Relaxed crystal structures

VCo7 (P-6m2), relaxed in r2SCAN:
{"group": "P-6m2", "cell": {"a": 4.993, "c": 4.021}, "sites": [["V", "1a", 0, 0, 0], ["Co", "1d", "1/3", "2/3", 0.5], ["Co", "3j", 0.4995, 0.5005, 0], ["Co", "3k", 0.8299, 0.1701, 0.5]]}

CoSi (P213), relaxed in revTPSS:
{"group": "P2_13", "cell": {"a": 4.378}, "sites": [["Co", "4a", 0.1463, 0.1463, 0.1463], ["Si", "4a", 0.8438, 0.8438, 0.8438]]}

CoSi (P21/c), relaxed in r2SCAN:
{"group": "P2_1/c", "cell": {"a": 4.317, "b": 4.336, "c": 5.139, "beta": 118.69}, "sites": [["Co", "4e", 0.1969, 0.1482, 0.8987], ["Si", "4e", 0.6959, 0.3504, 0.9152]]}

CoGe (P21/c), relaxed in r2SCAN:
{"group": "P2_1/c", "cell": {"a": 4.484, "b": 4.445, "c": 5.498, "beta": 115.98}, "sites": [["Co", "4e", 0.1944, 0.1448, 0.8845], ["Ge", "4e", 0.7113, 0.3449, 0.9339]]}

CoSi (P21/c), relaxed in r2SCAN:
{"group": "P2_1/c", "cell": {"a": 4.366, "b": 4.349, "c": 8.88, "beta": 90.75}, "sites": [["Co", "4e", 0.1465, 0.7447, 0.9487], ["Co", "4e", 0.3516, 0.0392, 0.1993], ["Si", "4e", 0.3491, 0.2548, 0.9572], ["Si", "4e", 0.1556, 0.5494, 0.2049]]}

Co2GaAs (P21), relaxed in r2SCAN:
{"group": "P2_1", "cell": {"a": 4.526, "b": 4.435, "c": 5.578, "beta": 115.53}, "sites": [["Co", "2a", 0.1707, 0.145, 0.6307], ["Co", "2a", 0.794, 0.8592, 0.8652], ["Ga", "2a", 0.6812, 0.3452, 0.6663], ["As", "2a", 0.2617, 0.6545, 0.8028]]}

CoB (Pnma), relaxed in r2SCAN:
{"group": "Pnma", "cell": {"a": 5.114, "b": 3.044, "c": 3.882}, "sites": [["Co", "4c", 0.1771, 0.25, 0.1276], ["B", "4c", 0.0322, 0.25, 0.6251]]}

CoB (Cmcm), no spin, relaxed in r2SCAN:
{"group": "Cmcm", "cell": {"a": 2.84, "b": 7.123, "c": 3.015}, "sites": [["Co", "4c", 0, 0.1387, 0.25], ["B", "4c", 0, 0.4267, 0.25]]}

CoB (I41/amd), relaxed in r2SCAN:
{"group": "I4_1/amd", "origin": 2, "cell": {"a": 2.933, "c": 14.265}, "sites": [["Co", "8e", 0, 0.25, 0.1803], ["B", "8e", 0, 0.25, 0.0365]]}

CoSi (Pnma), relaxed in r2SCAN:
{"group": "Pnma", "cell": {"a": 5.272, "b": 2.928, "c": 5.953}, "sites": [["Co", "4c", 0.0032, 0.25, 0.198], ["Si", "4c", 0.1874, 0.25, 0.5607]]}

CoSi (C2/m), relaxed in r2SCAN:
{"group": "C2/m", "cell": {"a": 10.893, "b": 3.63, "c": 4.763, "beta": 101.64}, "sites": [["Co", "2a", 0, 0, 0], ["Co", "2c", 0, 0, 0.5], ["Co", "4i", 0.2052, 0, 0.327], ["Si", "4i", 0.1892, 0, 0.8321], ["Si", "4i", 0.4271, 0, 0.7079]]}
